Relaxed structures: P21/m ZrSe3(001) on R-3m Sb2Te3(0001)

4 cells of ZrSe3(001) on 5 of Sb2Te3(0001), with [010] along [10-10]; the film is strained by −1.2% and −1.4% in the plane and +1.6% along its normal. The learned potential PET-MAD placed the film on the substrate, for up to three pairs of terminations. DFT then relaxed up to 6 Å on each side of the interface, with the rest of the substrate held and the rest of the film rigid, and the same atoms of each slab alone.

The interface (30 Sb, 72 Se, 45 Te and 24 Zr atoms), relaxed in r2SCAN+rVV10:
171
Lattice="0 7.4168 0 -10.7052 -3.7084 0 0 0 71.68" pbc="T T F"
Te -8.559 0 7.393
Te -4.277 0 7.393
Te -10.701 3.709 7.393
Te -6.418 3.709 7.393
Te -2.136 3.709 7.393
Sb -8.56 -2.469 9.085
Sb -10.701 1.239 9.085
Sb -6.419 1.239 9.085
Sb -2.137 1.239 9.085
Sb -4.278 4.948 9.085
Te -10.703 -1.234 11.057
Te -6.421 -1.234 11.057
Te -8.562 2.474 11.057
Te -4.28 2.474 11.057
Te -2.139 6.183 11.057
Sb -8.564 0 13.024
Sb -4.282 0 13.024
Sb 0 0 13.024
Sb -6.423 3.708 13.024
Sb -2.141 3.708 13.024
Te -8.564 -2.472 14.725
Te -6.423 1.236 14.725
Te -2.141 1.236 14.725
Te -4.282 4.944 14.725
Te 0 4.944 14.725
Te -6.423 -1.236 17.754
Te -8.564 2.472 17.754
Te -4.282 2.472 17.754
Te 0 2.472 17.754
Te -2.141 6.181 17.754
Sb -8.564 0 19.455
Sb -4.282 0 19.455
Sb 0 0 19.455
Sb -6.423 3.708 19.455
Sb -2.141 3.708 19.455
Te -8.564 -2.472 21.429
Te -6.423 1.236 21.429
Te -2.141 1.236 21.429
Te -4.282 4.944 21.429
Te 0 4.944 21.429
Sb -6.423 -1.236 23.403
Sb -8.564 2.472 23.403
Sb -4.282 2.472 23.403
Sb 0 2.472 23.403
Sb -2.141 6.181 23.403
Te -8.564 0 25.104
Te -4.282 0 25.104
Te 0 0 25.104
Te -6.423 3.708 25.104
Te -2.141 3.708 25.104
Te -8.564 -2.472 28.133
Te -6.423 1.236 28.133
Te -2.141 1.236 28.133
Te -4.282 4.944 28.133
Te 0 4.944 28.133
Sb -6.423 -1.236 29.834
Sb -8.564 2.472 29.834
Sb -4.282 2.472 29.834
Sb 0 2.472 29.834
Sb -2.141 6.181 29.834
Te -8.562 -0.005 31.802
Te -4.276 -0.006 31.813
Te -6.423 3.703 31.803
Te -2.141 3.699 31.809
Te -0.006 7.411 31.812
Sb -8.565 -2.488 33.785
Sb -6.425 1.22 33.788
Sb -2.143 1.223 33.806
Sb -4.284 4.924 33.79
Sb -0.002 4.924 33.788
Te -10.688 -1.254 35.488
Te -6.423 -1.251 35.47
Te -8.565 2.458 35.469
Te -4.295 2.453 35.491
Te -2.138 6.156 35.469
Se -8.6 0.558 38.771
Se -6.246 0.591 38.78
Se -3.249 0.565 38.775
Se -0.896 0.572 38.774
Se -8.604 4.292 38.781
Se -6.25 4.276 38.771
Se -3.248 4.283 38.777
Se -0.895 4.295 38.778
Zr -7.418 -1.278 40.423
Zr -7.431 2.43 40.422
Zr -2.071 2.429 40.418
Zr -2.073 6.138 40.428
Se -10.1 -1.279 41.4
Se -4.748 -1.28 41.401
Se -10.102 2.429 41.401
Se -4.75 2.429 41.4
Se -7.424 0.576 42.428
Se -2.071 0.578 42.428
Se -7.424 4.283 42.428
Se -2.071 4.28 42.428
Zr -10.101 -3.133 43.403
Zr -10.101 0.575 43.403
Zr -4.748 0.575 43.403
Zr -4.748 4.284 43.403
Se -8.922 -1.379 45.055
Se -5.907 -1.184 45.088
Se -8.922 2.329 45.055
Se -3.569 2.329 45.055
Se -5.907 2.525 45.088
Se -0.554 2.525 45.088
Se -3.569 6.038 45.055
Se -0.554 6.233 45.088
Se -7.496 0.473 48.349
Se -2.144 0.473 48.349
Se -7.496 4.181 48.349
Se -2.144 4.181 48.349
Se -9.832 -3.032 48.387
Se -9.832 0.677 48.387
Se -4.479 0.677 48.387
Se -4.479 4.385 48.387
Zr -8.65 -1.278 50.039
Zr -8.65 2.43 50.039
Zr -3.298 2.43 50.039
Zr -3.298 6.139 50.039
Se -5.975 -1.28 51.015
Se -5.975 2.428 51.015
Se -0.622 2.428 51.015
Se -0.622 6.136 51.015
Se -8.645 0.575 52.039
Se -3.292 0.575 52.039
Se -8.645 4.283 52.039
Se -3.292 4.283 52.039
Zr -5.968 0.575 53.017
Zr -0.615 0.575 53.017
Zr -5.968 4.284 53.017
Zr -0.615 4.284 53.017
Se -10.141 -1.379 54.669
Se -4.788 -1.379 54.669
Se -7.126 -1.184 54.702
Se -10.141 2.33 54.669
Se -4.788 2.33 54.669
Se -7.126 2.525 54.702
Se -1.773 2.525 54.702
Se -1.773 6.233 54.702
Se -8.715 0.473 57.963
Se -3.363 0.473 57.963
Se -5.698 0.677 58.001
Se -0.346 0.677 58.001
Se -8.715 4.181 57.963
Se -3.363 4.181 57.963
Se -5.698 4.385 58.001
Se -0.346 4.385 58.001
Zr -9.869 -1.278 59.653
Zr -4.517 -1.278 59.653
Zr -9.869 2.43 59.653
Zr -4.517 2.43 59.653
Se -7.196 -1.281 60.638
Se -7.196 2.427 60.638
Se -1.843 2.428 60.638
Se -1.843 6.136 60.638
Se -9.869 -3.133 61.642
Se -9.869 0.576 61.642
Se -4.516 0.576 61.642
Se -4.516 4.284 61.642
Zr -7.194 0.574 62.641
Zr -1.842 0.574 62.641
Zr -7.194 4.283 62.641
Zr -1.842 4.283 62.641
Se -8.367 -1.29 64.29
Se -6.024 -1.271 64.293
Se -8.367 2.419 64.29
Se -6.024 2.437 64.293
Se -3.015 2.419 64.29
Se -0.672 2.437 64.293
Se -3.015 6.127 64.29
Se -0.672 6.146 64.293

The strained slab of P21/m ZrSe3(001) alone (72 Se and 24 Zr atoms), relaxed in r2SCAN+rVV10:
96
Lattice="0 7.4168 0 -10.7052 -3.7084 0 0 0 40.32" pbc="T T F"
Se -8.598 0.567 7.402
Se -6.251 0.571 7.403
Se -3.246 0.567 7.402
Se -0.898 0.571 7.403
Se -8.598 4.275 7.402
Se -6.251 4.279 7.403
Se -3.246 4.275 7.402
Se -0.898 4.279 7.403
Zr -7.425 -1.286 9.051
Zr -7.424 2.423 9.051
Zr -2.072 2.423 9.051
Zr -2.072 6.131 9.051
Se -10.102 -1.285 10.033
Se -4.749 -1.285 10.033
Se -10.102 2.423 10.033
Se -4.749 2.423 10.033
Se -7.424 0.569 11.056
Se -2.072 0.569 11.056
Se -7.424 4.277 11.056
Se -2.072 4.277 11.056
Zr -10.101 -3.139 12.033
Zr -10.101 0.569 12.033
Zr -4.749 0.569 12.033
Zr -4.749 4.277 12.033
Se -8.922 -1.385 13.685
Se -5.907 -1.19 13.718
Se -8.922 2.323 13.685
Se -3.569 2.323 13.685
Se -5.907 2.518 13.718
Se -0.555 2.518 13.718
Se -3.569 6.032 13.685
Se -0.555 6.227 13.718
Se -9.832 -3.038 17.017
Se -7.497 0.467 16.979
Se -2.144 0.467 16.979
Se -9.832 0.671 17.017
Se -4.48 0.671 17.017
Se -7.497 4.175 16.979
Se -2.144 4.175 16.979
Se -4.48 4.379 17.017
Zr -8.651 -1.284 18.669
Zr -8.651 2.424 18.669
Zr -3.298 2.424 18.669
Zr -3.298 6.133 18.669
Se -5.975 -1.286 19.645
Se -5.975 2.422 19.645
Se -0.623 2.422 19.645
Se -0.623 6.13 19.645
Se -8.645 0.569 20.669
Se -3.292 0.569 20.669
Se -8.645 4.277 20.669
Se -3.292 4.277 20.669
Zr -5.968 0.569 21.647
Zr -0.615 0.569 21.647
Zr -5.968 4.277 21.647
Zr -0.615 4.277 21.647
Se -10.141 -1.385 23.299
Se -4.788 -1.385 23.299
Se -7.126 -1.19 23.332
Se -10.141 2.323 23.299
Se -4.788 2.323 23.299
Se -7.126 2.518 23.332
Se -1.774 2.519 23.332
Se -1.774 6.227 23.332
Se -8.716 0.467 26.593
Se -3.363 0.467 26.593
Se -5.699 0.671 26.631
Se -0.346 0.671 26.631
Se -8.716 4.175 26.593
Se -3.363 4.175 26.593
Se -5.699 4.379 26.631
Se -0.346 4.379 26.631
Zr -9.87 -1.284 28.284
Zr -4.517 -1.284 28.284
Zr -9.87 2.424 28.284
Zr -4.517 2.424 28.284
Se -7.196 -1.287 29.268
Se -7.196 2.421 29.268
Se -1.844 2.421 29.268
Se -1.844 6.13 29.268
Se -9.869 -3.139 30.273
Se -9.869 0.57 30.273
Se -4.517 0.57 30.273
Se -4.517 4.278 30.273
Zr -7.195 0.568 31.271
Zr -1.842 0.568 31.271
Zr -7.195 4.277 31.271
Zr -1.842 4.277 31.271
Se -8.368 -1.296 32.92
Se -6.025 -1.277 32.923
Se -8.368 2.413 32.92
Se -6.025 2.431 32.923
Se -3.015 2.413 32.92
Se -0.672 2.431 32.923
Se -3.015 6.121 32.92
Se -0.672 6.139 32.923
